Relaxed structures: In0.8125Ga0.1875As/In0.1875Al0.75Ga0.0625As0.75Sb0.25 on InP(001)

Each layer is strained to the substrate's lattice, and an alloy is one quasirandom cell.

Bulk In0.1875Al0.75Ga0.0625As0.75Sb0.25, strained in its (001) plane (12 Al, 12 As, 1 Ga, 3 In and 4 Sb atoms), relaxed in r2SCAN+rVV10:
32
Lattice="8.3226 0 0 0 8.3226 0 0 0 11.6683" pbc="T T T"
Al 4.14 4.174 0.722
In 4.162 8.306 0.696
In 8.321 0.006 0.902
Al 0.017 4.161 0.932
As 2.128 4.181 2.2
As 6.199 4.182 2.195
As 2.146 8.307 2.387
As 6.177 8.308 2.39
Al 2.182 2.139 3.594
Al 6.148 2.129 3.615
Al 2.097 6.185 3.673
Al 6.237 6.198 3.691
As 4.151 2.217 5.026
As 4.154 6.116 5.016
Sb 0.02 2.097 5.105
As 0.022 6.205 5.091
In 4.088 8.321 6.426
Al 4.151 4.176 6.512
Al 0.007 4.255 6.627
Al 0.11 8.208 6.563
As 2.124 4.176 7.948
As 6.192 4.181 7.936
As 2.054 8.299 8.074
Sb 6.287 8.312 8.078
Al 2.164 2.121 9.374
Ga 2.164 6.191 9.409
Al 6.143 2.234 9.455
Al 6.123 6.097 9.471
Sb 0.015 2.194 10.904
As 4.134 2.195 10.882
Sb 0.006 6.135 10.91
As 4.134 6.125 10.888

A superlattice of the two layers (18 Al, 43 As, 6 Ga, 24 In and 5 Sb atoms), relaxed in r2SCAN:
96
Lattice="8.3226 0 0 0 8.3226 0 0 0 35.9007" pbc="T T T"
Ga 4.185 4.205 0.728
In 4.188 8.3 0.7
In 8.296 4.27 0.778
In 8.285 8.207 0.788
As 2.191 4.19 2.165
As 6.131 4.273 2.268
As 2.109 8.305 2.271
As 6.198 8.198 2.382
In 2.122 2.121 3.768
In 6.209 2.109 3.779
In 2.135 6.211 3.817
Ga 6.177 6.197 3.822
As 8.224 6.222 5.213
As 0.008 2.084 5.294
As 4.163 2.177 5.409
As 4.252 6.145 5.37
In 8.311 4.175 6.842
In 8.305 8.295 6.839
Ga 4.181 4.167 6.853
In 4.177 8.314 6.858
As 2.182 4.171 8.303
As 6.147 4.157 8.328
As 6.236 0.002 8.442
As 2.087 8.317 8.416
In 2.127 2.118 9.961
In 6.207 2.116 9.966
In 2.127 6.208 9.952
In 6.203 6.205 9.957
As 8.319 2.083 11.492
As 0.004 6.232 11.466
As 4.178 2.17 11.626
As 4.164 6.154 11.6
In 8.307 4.171 13.048
Ga 4.18 4.179 13.064
In 4.18 8.308 13.104
In 8.302 8.304 13.064
As 2.176 4.157 14.479
As 2.07 0.009 14.633
As 6.154 4.244 14.562
As 6.252 8.223 14.712
In 2.106 2.137 16.138
In 6.225 2.121 16.123
In 2.084 6.19 16.115
Ga 6.232 6.183 16.103
As 4.262 6.134 17.589
As 8.218 6.131 17.584
As 4.173 2.172 17.74
As 8.32 2.183 17.687
Al 4.196 4.204 19.112
Al 8.296 4.182 19.091
In 4.187 8.264 19.12
In 8.302 8.295 19.112
As 2.073 4.216 20.441
As 6.258 4.191 20.529
As 2.086 8.288 20.68
As 6.24 8.299 20.733
Al 6.178 2.132 21.934
Al 2.147 2.156 21.852
Al 2.062 6.178 21.979
Al 6.269 6.195 22.028
As 4.133 2.221 23.291
As 4.146 6.114 23.305
Sb 0.033 2.102 23.435
As 0.028 6.203 23.443
In 4.084 0.005 24.721
Al 4.144 4.173 24.809
Al 0.115 8.213 24.894
Al 0.009 4.252 24.961
As 2.127 4.175 26.269
As 6.185 4.179 26.252
As 2.059 8.302 26.395
Sb 6.28 8.315 26.396
Al 2.159 2.123 27.696
Ga 2.157 6.192 27.732
Al 6.143 2.237 27.78
Al 6.125 6.095 27.797
Sb 0.016 2.199 29.245
As 4.127 2.201 29.193
As 4.128 6.121 29.205
Sb 0.008 6.135 29.262
Al 4.125 4.171 30.709
In 4.156 8.313 30.664
In 0.001 0.015 30.929
Al 0.027 4.157 30.964
As 2.152 4.169 32.245
As 6.167 4.179 32.177
As 2.177 -0.001 32.395
As 6.142 8.315 32.375
Al 6.091 2.136 33.605
Al 2.232 2.124 33.666
Al 2.131 6.207 33.692
Al 6.192 6.197 33.663
Sb 8.298 2.084 35.022
As 8.314 6.232 34.955
As 4.172 6.137 35.098
As 4.191 2.2 35.159
